Relaxed structures from a DFT study of CO adsorbed on bare Ni(111)

They can include metastable forms and reference structures, such as a clean host or a free molecule. Learned potentials proposed many of the starting structures, and made any amorphous part.

A slab (CNi64O, net moment 49.1 μB), relaxed in r2SCAN+rVV10 with the first 32 atoms held:
66
Lattice="9.8011 0 0 -4.9006 8.488 0 0 0 23" pbc="T T F"
Ni 0 1.415 5
Ni 2.45 1.415 5
Ni 4.901 1.415 5
Ni 7.351 1.415 5
Ni -1.225 3.537 5
Ni 1.225 3.537 5
Ni 3.675 3.537 5
Ni 6.126 3.537 5
Ni -2.45 5.659 5
Ni 0 5.659 5
Ni 2.45 5.659 5
Ni 4.901 5.659 5
Ni -3.675 7.781 5
Ni -1.225 7.781 5
Ni 1.225 7.781 5
Ni 3.675 7.781 5
Ni 1.225 0.707 7.001
Ni 3.675 0.707 7.001
Ni 6.126 0.707 7.001
Ni 8.576 0.707 7.001
Ni 0 2.829 7.001
Ni 2.45 2.829 7.001
Ni 4.901 2.829 7.001
Ni 7.351 2.829 7.001
Ni -1.225 4.951 7.001
Ni 1.225 4.951 7.001
Ni 3.675 4.951 7.001
Ni 6.126 4.951 7.001
Ni -2.45 7.073 7.001
Ni 0 7.073 7.001
Ni 2.45 7.073 7.001
Ni 4.901 7.073 7.001
Ni -1.213 2.115 8.993
Ni 1.238 2.12 8.993
Ni 3.689 2.115 8.994
Ni 6.138 2.112 8.991
Ni -2.436 4.238 8.992
Ni 0.017 4.248 8.995
Ni 2.461 4.247 8.993
Ni 4.911 4.238 8.992
Ni -3.662 6.357 8.994
Ni -1.203 6.356 8.994
Ni 1.237 6.359 8.981
Ni 3.678 6.355 8.993
Ni -4.893 8.477 8.993
Ni -2.432 8.477 8.993
Ni 0.019 8.474 8.993
Ni 2.455 8.472 8.994
Ni 0.02 1.404 10.978
Ni 2.47 1.403 10.981
Ni 4.922 1.409 10.976
Ni 7.37 1.408 10.976
Ni -1.209 3.524 10.976
Ni 1.247 3.498 10.97
Ni 3.701 3.523 10.977
Ni 6.146 3.526 10.98
Ni -2.434 5.644 10.977
Ni 2.474 5.646 11.033
Ni 4.926 5.643 10.977
Ni 0.022 5.65 11.03
Ni -3.655 7.77 10.981
Ni -1.229 7.784 10.97
Ni 1.244 7.769 11.028
Ni 3.72 7.782 10.97
C 1.257 6.358 12.353
O 1.257 6.362 13.53

A slab (CNi64O, net moment 38.6 μB), relaxed in rev-vdW-DF2 with the first 32 atoms held:
66
Lattice="9.8913 0 0 -4.9457 8.5661 0 0 0 23.2116" pbc="T T F"
Ni 0 1.428 5.046
Ni 2.472 1.428 5.046
Ni 4.946 1.428 5.046
Ni 7.419 1.428 5.046
Ni -1.236 3.57 5.046
Ni 1.236 3.57 5.046
Ni 3.709 3.57 5.046
Ni 6.182 3.57 5.046
Ni -2.473 5.711 5.046
Ni 0 5.711 5.046
Ni 2.473 5.711 5.046
Ni 4.946 5.711 5.046
Ni -3.709 7.853 5.046
Ni -1.236 7.853 5.046
Ni 1.236 7.853 5.046
Ni 3.709 7.853 5.046
Ni 1.236 0.714 7.065
Ni 3.709 0.714 7.065
Ni 6.182 0.714 7.065
Ni 8.655 0.714 7.065
Ni 0 2.855 7.065
Ni 2.472 2.855 7.065
Ni 4.946 2.855 7.065
Ni 7.419 2.855 7.065
Ni -1.236 4.997 7.065
Ni 1.236 4.997 7.065
Ni 3.709 4.997 7.065
Ni 6.182 4.997 7.065
Ni -2.473 7.138 7.065
Ni 0 7.138 7.065
Ni 2.473 7.138 7.065
Ni 4.946 7.138 7.065
Ni -1.234 2.137 9.076
Ni 1.243 2.137 9.075
Ni 3.718 2.134 9.082
Ni 6.184 2.132 9.083
Ni -2.467 4.28 9.078
Ni 0.005 4.282 9.076
Ni 2.478 4.28 9.078
Ni 4.952 4.277 9.077
Ni -3.702 6.423 9.077
Ni -1.228 6.427 9.083
Ni 1.24 6.427 9.084
Ni 3.714 6.422 9.077
Ni -4.94 8.563 9.078
Ni -2.462 8.562 9.082
Ni 0.005 8.563 9.071
Ni 2.472 8.561 9.083
Ni 0.006 1.423 11.074
Ni 2.455 1.438 11.067
Ni 4.951 1.43 11.138
Ni 7.447 1.436 11.069
Ni -1.231 3.566 11.075
Ni 1.243 3.566 11.074
Ni 3.716 3.568 11.073
Ni 6.187 3.567 11.073
Ni -2.469 5.707 11.073
Ni 0.007 5.681 11.069
Ni 2.482 5.708 11.073
Ni 4.952 5.706 11.076
Ni -3.705 7.846 11.073
Ni -1.235 7.845 11.138
Ni 1.243 7.848 11.142
Ni 3.716 7.845 11.073
C 4.945 0.002 12.453
O 4.933 0.006 13.638

A slab (CNi64O, net moment 38.7 μB), relaxed in vdW-DF2 with the first 32 atoms held:
66
Lattice="10.2343 0 0 -5.1172 8.8632 0 0 0 24.0166" pbc="T T F"
Ni 0 1.478 5.221
Ni 2.558 1.478 5.221
Ni 5.118 1.478 5.221
Ni 7.676 1.478 5.221
Ni -1.279 3.693 5.221
Ni 1.279 3.693 5.221
Ni 3.837 3.693 5.221
Ni 6.397 3.693 5.221
Ni -2.558 5.909 5.221
Ni 0 5.909 5.221
Ni 2.558 5.909 5.221
Ni 5.118 5.909 5.221
Ni -3.837 8.125 5.221
Ni -1.279 8.125 5.221
Ni 1.279 8.125 5.221
Ni 3.837 8.125 5.221
Ni 1.279 0.738 7.31
Ni 3.837 0.738 7.31
Ni 6.397 0.738 7.31
Ni 8.955 0.738 7.31
Ni 0 2.954 7.31
Ni 2.558 2.954 7.31
Ni 5.118 2.954 7.31
Ni 7.676 2.954 7.31
Ni -1.279 5.17 7.31
Ni 1.279 5.17 7.31
Ni 3.837 5.17 7.31
Ni 6.397 5.17 7.31
Ni -2.558 7.386 7.31
Ni 0 7.386 7.31
Ni 2.558 7.386 7.31
Ni 5.118 7.386 7.31
Ni 1.284 2.213 9.386
Ni 3.846 2.209 9.398
Ni 6.391 2.207 9.399
Ni 8.953 2.213 9.387
Ni -2.557 4.43 9.392
Ni 0.001 4.434 9.387
Ni 2.56 4.43 9.392
Ni 5.119 4.427 9.39
Ni -3.834 6.647 9.39
Ni 3.838 6.647 9.39
Ni -1.274 6.656 9.399
Ni 1.28 6.655 9.398
Ni -5.115 8.862 9.392
Ni -2.549 8.859 9.398
Ni 0.002 8.862 9.386
Ni 2.553 8.858 9.398
Ni 2.527 1.495 11.446
Ni 7.708 1.495 11.446
Ni 0 5.872 11.446
Ni 0.001 1.476 11.458
Ni 5.119 1.482 11.54
Ni -1.28 3.693 11.458
Ni 1.28 3.693 11.458
Ni 3.84 3.695 11.458
Ni 6.394 3.695 11.457
Ni -2.562 5.909 11.457
Ni 2.563 5.91 11.457
Ni 5.117 5.908 11.46
Ni -3.838 8.121 11.458
Ni -1.283 8.12 11.539
Ni 1.283 8.122 11.537
Ni 3.839 8.12 11.457
C 0.005 8.861 12.882
O 0.004 8.861 14.068

A slab (CNi64O, net moment 40.9 μB), relaxed in RPBE with the first 32 atoms held:
66
Lattice="10.0491 0 0 -5.0245 8.7028 0 0 0 23.5819" pbc="T T F"
Ni 0 1.451 5.126
Ni 2.512 1.451 5.126
Ni 5.025 1.451 5.126
Ni 7.537 1.451 5.126
Ni -1.256 3.627 5.126
Ni 1.256 3.627 5.126
Ni 3.768 3.627 5.126
Ni 6.281 3.627 5.126
Ni -2.512 5.802 5.126
Ni 0 5.802 5.126
Ni 2.512 5.802 5.126
Ni 5.025 5.802 5.126
Ni -3.768 7.978 5.126
Ni -1.256 7.978 5.126
Ni 1.256 7.978 5.126
Ni 3.768 7.978 5.126
Ni 1.256 0.725 7.178
Ni 3.768 0.725 7.178
Ni 6.281 0.725 7.178
Ni 8.793 0.725 7.178
Ni 0 2.901 7.178
Ni 2.512 2.901 7.178
Ni 5.025 2.901 7.178
Ni 7.537 2.901 7.178
Ni -1.256 5.076 7.178
Ni 1.256 5.076 7.178
Ni 3.768 5.076 7.178
Ni 6.281 5.076 7.178
Ni -2.512 7.252 7.178
Ni 0 7.252 7.178
Ni 2.512 7.252 7.178
Ni 5.025 7.252 7.178
Ni -1.253 2.17 9.218
Ni 1.265 2.17 9.217
Ni 3.779 2.166 9.225
Ni 6.283 2.164 9.226
Ni -2.505 4.347 9.22
Ni 2.519 4.347 9.22
Ni 5.032 4.344 9.219
Ni 0.006 4.351 9.218
Ni -3.759 6.524 9.219
Ni -1.246 6.53 9.226
Ni 1.261 6.53 9.226
Ni 3.774 6.524 9.218
Ni -5.017 8.699 9.22
Ni -2.499 8.697 9.225
Ni 0.007 8.699 9.212
Ni 2.512 8.696 9.225
Ni 0.01 1.444 11.243
Ni 2.496 1.46 11.236
Ni 7.572 1.458 11.237
Ni -1.247 3.621 11.243
Ni 1.266 3.62 11.243
Ni 3.78 3.622 11.242
Ni 6.289 3.622 11.242
Ni -2.505 5.797 11.242
Ni 0.011 5.767 11.237
Ni 2.526 5.797 11.242
Ni 5.035 5.795 11.244
Ni -3.759 7.968 11.242
Ni 3.779 7.967 11.242
Ni 5.033 1.441 11.318
Ni -1.243 7.974 11.318
Ni 1.262 7.974 11.32
C 0.01 8.698 12.646
O 0.004 8.699 13.838

A slab (Ni64, net moment 41.9 μB), relaxed in RPBE with the first 32 atoms held:
64
Lattice="10.0491 0 0 -5.0245 8.7028 0 0 0 23.5819" pbc="T T F"
Ni 0 1.451 5.126
Ni 2.512 1.451 5.126
Ni 5.025 1.451 5.126
Ni 7.537 1.451 5.126
Ni -1.256 3.627 5.126
Ni 1.256 3.627 5.126
Ni 3.768 3.627 5.126
Ni 6.281 3.627 5.126
Ni -2.512 5.802 5.126
Ni 0 5.802 5.126
Ni 2.512 5.802 5.126
Ni 5.025 5.802 5.126
Ni -3.768 7.978 5.126
Ni -1.256 7.978 5.126
Ni 1.256 7.978 5.126
Ni 3.768 7.978 5.126
Ni 1.256 0.725 7.178
Ni 3.768 0.725 7.178
Ni 6.281 0.725 7.178
Ni 8.793 0.725 7.178
Ni 0 2.901 7.178
Ni 2.512 2.901 7.178
Ni 5.025 2.901 7.178
Ni 7.537 2.901 7.178
Ni -1.256 5.076 7.178
Ni 1.256 5.076 7.178
Ni 3.768 5.076 7.178
Ni 6.281 5.076 7.178
Ni -2.512 7.252 7.178
Ni 0 7.252 7.178
Ni 2.512 7.252 7.178
Ni 5.025 7.252 7.178
Ni -1.25 2.171 9.221
Ni 1.263 2.171 9.221
Ni 3.775 2.172 9.221
Ni 6.287 2.172 9.221
Ni -2.505 4.347 9.221
Ni 0.007 4.347 9.221
Ni 2.519 4.347 9.221
Ni 5.032 4.348 9.221
Ni -3.762 6.523 9.221
Ni -1.249 6.523 9.22
Ni 1.263 6.523 9.221
Ni 3.775 6.523 9.22
Ni -5.018 8.699 9.221
Ni -2.506 8.699 9.221
Ni 0.007 8.699 9.222
Ni 2.52 8.699 9.221
Ni 0.009 1.445 11.245
Ni 2.522 1.445 11.245
Ni 5.034 1.445 11.245
Ni 7.546 1.445 11.245
Ni -1.247 3.62 11.245
Ni 1.266 3.62 11.245
Ni 3.778 3.621 11.245
Ni 6.29 3.621 11.245
Ni -2.503 5.796 11.245
Ni 0.01 5.796 11.245
Ni 2.522 5.796 11.245
Ni 5.034 5.796 11.245
Ni -3.759 7.972 11.245
Ni -1.247 7.972 11.245
Ni 1.266 7.972 11.245
Ni 3.778 7.972 11.245
